Relaxed crystal structures

NbIrSn (F-43m), relaxed in LDA:
{"group": "F-43m", "cell": {"a": 6.13}, "sites": [["Nb", "4a", 0, 0, 0], ["Sn", "4b", 0.5, 0.5, 0.5], ["Ir", "4c", 0.25, 0.25, 0.25]]}

Nb2Pt3Sn3 (Imm2), relaxed in r2SCAN:
{"group": "Imm2", "cell": {"a": 4.308, "b": 13.603, "c": 6.158}, "sites": [["Nb", "4d", 0, 0.3271, 0], ["Sn", "2a", 0, 0, 0.4442], ["Sn", "4d", 0, 0.3533, 0.4983], ["Pt", "4d", 0, 0.1787, 0.2677], ["Pt", "2b", 0, 0.5, 0.2061]]}

NbPt2Sn2 (R3m), relaxed in r2SCAN:
{"group": "R3m", "cell": {"a": 4.382, "c": 21.378}, "sites": [["Nb", "3a", 0, 0, 0], ["Pt", "3a", 0, 0, 0.1241], ["Sn", "3a", 0, 0, 0.2487], ["Pt", "3a", 0, 0, 0.6344], ["Sn", "3a", 0, 0, 0.762]]}

Nb2OsIrSn2 (R3m), relaxed in LDA:
{"group": "R3m", "cell": {"a": 4.339, "c": 21.299}, "sites": [["Nb", "3a", 0, 0, 0], ["Ir", "3a", 0, 0, 0.1265], ["Sn", "3a", 0, 0, 0.2509], ["Nb", "3a", 0, 0, 0.5018], ["Os", "3a", 0, 0, 0.6264], ["Sn", "3a", 0, 0, 0.751]]}

NbPt2Sn2 (P3m1), relaxed in r2SCAN:
{"group": "P3m1", "cell": {"a": 4.372, "c": 6.241}, "sites": [["Nb", "1a", 0, 0, 0], ["Pt", "1a", 0, 0, 0.5648], ["Sn", "1b", "1/3", "2/3", 0.3115], ["Sn", "1c", "2/3", "1/3", 0.688], ["Pt", "1c", "2/3", "1/3", 0.1124]]}

NbPtSn (P63/mmc), relaxed in LDA:
{"group": "P6_3/mmc", "cell": {"a": 4.559, "c": 5.745}, "sites": [["Nb", "2a", 0, 0, 0], ["Pt", "2c", "1/3", "2/3", 0.25], ["Sn", "2d", "1/3", "2/3", 0.75]]}

NbPtSn (P63mc), relaxed in r2SCAN:
{"group": "P6_3mc", "cell": {"a": 4.598, "c": 5.917}, "sites": [["Nb", "2a", 0, 0, 0], ["Pt", "2b", "1/3", "2/3", 0.2856], ["Sn", "2b", "1/3", "2/3", 0.7528]]}

Nb2Pt3Sn2Sb (Imm2), relaxed in r2SCAN:
{"group": "Imm2", "cell": {"a": 4.353, "b": 13.41, "c": 6.169}, "sites": [["Nb", "4d", 0, 0.3277, 0], ["Sb", "2a", 0, 0, 0.4649], ["Sn", "4d", 0, 0.3532, 0.4992], ["Pt", "4d", 0, 0.178, 0.2657], ["Pt", "2b", 0, 0.5, 0.2064]]}

Nb2Pt3Sn3 (R3m), relaxed in r2SCAN:
{"group": "R3m", "cell": {"a": 4.388, "c": 29.592}, "sites": [["Nb", "3a", 0, 0, 0], ["Nb", "3a", 0, 0, 0.7938], ["Pt", "3a", 0, 0, 0.6998], ["Pt", "3a", 0, 0, 0.483], ["Pt", "3a", 0, 0, 0.9115], ["Sn", "3a", 0, 0, 0.3948], ["Sn", "3a", 0, 0, 0.1931], ["Sn", "3a", 0, 0, 0.6072]]}

Nb2IrPtSn2 (R3m), relaxed in LDA:
{"group": "R3m", "cell": {"a": 4.358, "c": 21.302}, "sites": [["Nb", "3a", 0, 0, 0], ["Ir", "3a", 0, 0, 0.1218], ["Sn", "3a", 0, 0, 0.247], ["Nb", "3a", 0, 0, 0.4956], ["Pt", "3a", 0, 0, 0.6228], ["Sn", "3a", 0, 0, 0.7484]]}

Nb2IrPt2Sn3 (Imm2), relaxed in r2SCAN:
{"group": "Imm2", "cell": {"a": 4.338, "b": 13.49, "c": 6.146}, "sites": [["Nb", "4d", 0, 0.3302, 0], ["Sn", "2a", 0, 0, 0.4595], ["Sn", "4d", 0, 0.3528, 0.4984], ["Pt", "4d", 0, 0.1775, 0.2632], ["Ir", "2b", 0, 0.5, 0.2063]]}

Nb2Pt3InSn2 (Imm2), relaxed in r2SCAN:
{"group": "Imm2", "cell": {"a": 4.336, "b": 13.773, "c": 6.075}, "sites": [["Nb", "4d", 0, 0.3276, 0], ["In", "2a", 0, 0, 0.4404], ["Sn", "4d", 0, 0.3526, 0.5004], ["Pt", "4d", 0, 0.1804, 0.2679], ["Pt", "2b", 0, 0.5, 0.2085]]}

Nb3Pt4Sn4 (Pmm2), relaxed in r2SCAN:
{"group": "Pmm2", "cell": {"a": 4.357, "b": 8.963, "c": 6.195}, "sites": [["Nb", "1b", 0, 0.5, 0], ["Nb", "2h", 0.5, 0.2516, 0.4926], ["Sn", "1a", 0, 0, 0.4502], ["Sn", "1b", 0, 0.5, 0.5091], ["Sn", "2h", 0.5, 0.2275, 0.9872], ["Pt", "2g", 0, 0.2674, 0.2528], ["Pt", "1c", 0.5, 0, 0.6992], ["Pt", "1d", 0.5, 0.5, 0.7588]]}
